Relaxed surfaces of NbVB3 (Cmcm)

Miller indices refer to the conventional cell with roughly a = 3.2 Å, b = 18.9 Å, c = 3.1 Å. A slab's termination, or an adsorbate's site, needn't be the most stable one. Unless it was free, the lattice is the bulk crystal's, which may come from another functional.

A (131) slab (30 B, 10 Nb and 10 V atoms), relaxed in r2SCAN:
50
Lattice="4.4227 0 0 0.9506 9.9534 0 0 0 24.0738" pbc="T T F"
B 2.991 1.81 7.549
B 2.888 8.755 7.484
B 1.829 5.781 7.663
B 1.903 0.49 7.833
V 0.747 2.338 7.839
B 1.789 7.5 7.867
Nb 5.084 9.618 7.852
Nb 4.003 6.678 7.971
V 2.951 3.892 8.249
B 0.743 4.555 8.235
B 0.853 1.001 9.521
B 5.174 7.998 9.535
B 4.115 5.054 9.695
V 3.052 1.621 9.756
Nb 2.948 8.851 9.877
Nb 1.891 5.927 10.026
V 0.839 3.186 10.216
B 5.157 9.703 10.177
B 4.103 6.778 10.279
B 3.056 3.799 10.454
B 3.154 0.278 11.569
B 3.052 7.256 11.664
V 0.929 0.885 11.794
B 1.999 4.322 11.807
Nb 0.84 8.098 11.958
Nb 4.203 5.191 12.116
V 3.163 2.45 12.28
B 3.044 8.967 12.267
B 1.99 6.033 12.41
B 0.938 3.057 12.505
B 1.987 9.489 13.62
B 0.94 6.511 13.795
V 3.254 0.149 13.857
B 4.309 3.586 13.897
Nb 3.152 7.362 14.048
Nb 2.095 4.438 14.197
V 1.04 1.715 14.318
B 0.927 8.235 14.379
B 4.292 5.291 14.539
B 3.24 2.335 14.553
B 4.3 8.734 15.839
V 2.092 9.397 15.824
Nb 1.04 6.611 16.102
V 3.345 0.997 16.235
B 2.189 2.846 16.241
Nb 4.381 3.671 16.222
B 3.253 5.788 16.207
B 3.213 7.508 16.411
B 1.101 1.525 16.525
B 2.155 4.534 16.59

A (111) slab (30 B, 10 Nb and 10 V atoms), relaxed in r2SCAN:
50
Lattice="4.4227 0 0 -1.1573 9.4505 0 0 0 25.1884" pbc="T T F"
B -0.48 7.011 7.451
Nb 1.692 7.852 7.598
B -0.484 8.714 7.572
B 0.673 3.109 8.171
V 2.832 3.685 8.337
B 2.862 5.911 8.263
V 0.651 5.291 8.428
B 4.001 0.184 8.527
B 4 1.935 8.832
Nb 1.794 1.032 8.865
B 1.809 6.735 9.601
Nb -0.416 7.646 9.729
B 1.81 8.551 9.761
B 2.965 2.728 10.255
V 0.731 3.391 10.371
V 2.947 5.023 10.508
B 0.739 5.668 10.606
B 0.732 9.328 10.961
Nb 4.101 0.768 11.068
B 1.885 1.674 11.185
B -0.316 6.486 11.816
Nb 1.89 7.403 11.897
B -0.319 8.29 12.004
B 0.842 2.497 12.425
V 3.039 3.131 12.509
V 0.846 4.771 12.679
B 3.043 5.405 12.763
B 3.047 9.062 13.184
Nb 1.996 0.499 13.291
B 4.202 1.416 13.372
B 2 6.228 14.004
Nb -0.215 7.134 14.121
B 1.996 8.024 14.228
B 3.146 2.234 14.582
V 0.939 2.879 14.68
V 3.154 4.511 14.817
B 0.92 5.174 14.933
B 0.919 8.801 15.428
Nb 4.301 0.255 15.46
B 2.076 1.166 15.588
Nb 2.092 6.87 16.324
B -0.115 5.967 16.356
B -0.116 7.717 16.661
V 3.234 2.611 16.761
B 1.023 1.991 16.925
V 1.054 4.217 16.852
B 3.212 4.793 17.017
Nb 2.193 0.05 17.591
B 3.212 8.638 17.616
B -0.057 0.891 17.738

A (101) slab (60 B, 20 Nb and 20 V atoms), relaxed in r2SCAN with the first 30 atoms held:
100
Lattice="4.4227 0 0 0 18.7714 0 0 0 25.8245" pbc="T T F"
B 1.478 3.248 11.808
V 3.689 3.855 11.808
V 1.478 5.53 11.808
B 3.689 6.138 11.808
B 3.689 9.838 11.808
Nb 1.478 10.749 11.808
B 3.689 11.681 11.808
B 1.478 16.476 11.808
Nb 3.689 17.409 11.808
B 1.478 18.32 11.808
B 2.532 0.452 12.912
Nb 0.32 1.363 12.912
B 2.532 2.295 12.912
B 0.32 7.091 12.912
Nb 2.532 8.023 12.912
B 0.32 8.934 12.912
B 0.32 12.634 12.912
V 2.532 13.241 12.912
V 0.32 14.916 12.912
B 2.532 15.524 12.912
B 3.586 3.248 14.017
V 1.374 3.855 14.017
V 3.586 5.53 14.017
B 1.374 6.138 14.017
B 1.374 9.838 14.017
Nb 3.586 10.749 14.017
B 1.374 11.681 14.017
B 3.586 16.476 14.017
Nb 1.374 17.409 14.017
B 3.586 18.32 14.017
B 3.863 9.918 7.365
B 3.855 11.626 7.436
B 1.643 16.531 7.436
B 1.652 18.239 7.365
Nb 1.663 10.764 7.498
Nb 3.875 17.393 7.498
B 2.739 0.583 8.093
B 0.528 8.803 8.093
B 0.511 12.65 8.37
B 2.722 15.508 8.37
Nb 0.522 1.315 8.518
B 2.7 2.264 8.514
B 0.489 7.122 8.514
Nb 2.734 8.071 8.518
V 2.73 13.233 8.594
V 0.519 14.924 8.594
B 3.789 3.24 9.474
B 1.578 6.146 9.474
B 1.567 9.843 9.571
Nb 3.786 10.748 9.626
B 1.561 11.671 9.598
B 3.772 16.486 9.598
Nb 1.575 17.409 9.626
B 3.778 18.314 9.571
V 1.589 3.852 9.682
V 3.8 5.534 9.682
B 0.426 0.465 10.668
Nb 2.637 1.362 10.705
B 0.418 2.296 10.681
B 2.629 7.09 10.681
Nb 0.426 8.023 10.705
B 2.637 8.921 10.668
B 2.627 12.61 10.714
V 0.431 13.256 10.711
V 2.643 14.901 10.711
B 0.416 15.547 10.714
Nb 2.429 1.355 15.115
B 0.217 2.265 15.126
B 2.428 7.121 15.126
Nb 0.217 8.031 15.115
B 2.454 12.596 15.08
V 0.219 13.274 15.056
V 2.431 14.883 15.056
B 0.243 15.561 15.08
B 0.232 0.442 15.154
B 2.444 8.944 15.154
B 1.293 3.215 16.174
V 3.488 3.89 16.155
V 1.277 5.495 16.155
B 3.504 6.171 16.174
Nb 1.268 10.752 16.237
Nb 3.479 17.405 16.237
B 3.476 9.874 16.446
B 3.475 11.643 16.379
B 1.264 16.515 16.379
B 1.265 18.283 16.446
V 2.322 13.307 17.114
V 0.111 14.85 17.114
B 0.159 12.698 17.208
B 2.37 15.459 17.208
B 2.363 0.473 17.336
Nb 0.129 1.411 17.283
Nb 2.341 7.975 17.283
B 0.151 8.912 17.336
B 2.329 2.186 17.552
B 0.118 7.2 17.552
V 1.186 3.924 18.209
V 3.397 5.461 18.209
B 3.427 3.308 18.306
B 1.216 6.078 18.306

A (170) slab (30 B, 10 Nb and 10 V atoms), relaxed in r2SCAN:
50
Lattice="3.0533 0 0 0 14.6115 0 0 0 23.8687" pbc="T T F"
B 0.763 6.46 7.422
B 2.29 10.765 7.505
B 2.29 2.261 7.621
B 2.29 5.843 7.746
Nb 2.29 8.252 7.808
B 0.763 10.102 7.796
Nb 0.763 4.056 7.877
V 2.29 0.101 7.982
B 0.763 1.672 8.095
V 0.763 12.349 8.06
B 0.763 8.886 9.469
B 2.29 13.131 9.519
B 2.29 4.674 9.55
V 2.29 2.483 9.835
Nb 0.763 6.483 9.824
Nb 2.29 10.684 9.878
V 0.763 0.153 10.01
B 2.29 8.281 10.151
B 0.763 12.519 10.227
B 0.763 4.074 10.264
B 2.29 0.965 11.58
B 2.29 7.1 11.568
B 0.763 11.331 11.595
V 2.29 4.858 11.792
Nb 0.763 8.921 11.897
Nb 2.29 13.149 11.972
V 0.763 2.6 12.076
B 0.763 0.358 12.301
B 0.763 6.493 12.289
B 2.29 10.739 12.274
B 2.29 3.384 13.605
B 2.29 9.55 13.642
B 0.763 13.789 13.717
V 2.29 7.305 13.859
Nb 2.29 0.975 14.045
V 0.763 4.975 14.034
Nb 0.763 11.385 13.991
B 0.763 2.784 14.319
B 0.763 8.938 14.35
B 2.29 13.183 14.399
B 2.29 5.786 15.774
V 2.29 9.721 15.809
V 0.763 7.357 15.886
Nb 2.29 3.402 15.991
B 0.763 1.615 16.123
B 2.29 11.968 16.072
Nb 0.763 13.817 16.061
B 0.763 5.197 16.248
B 2.29 0.998 16.447
B 0.763 11.305 16.363
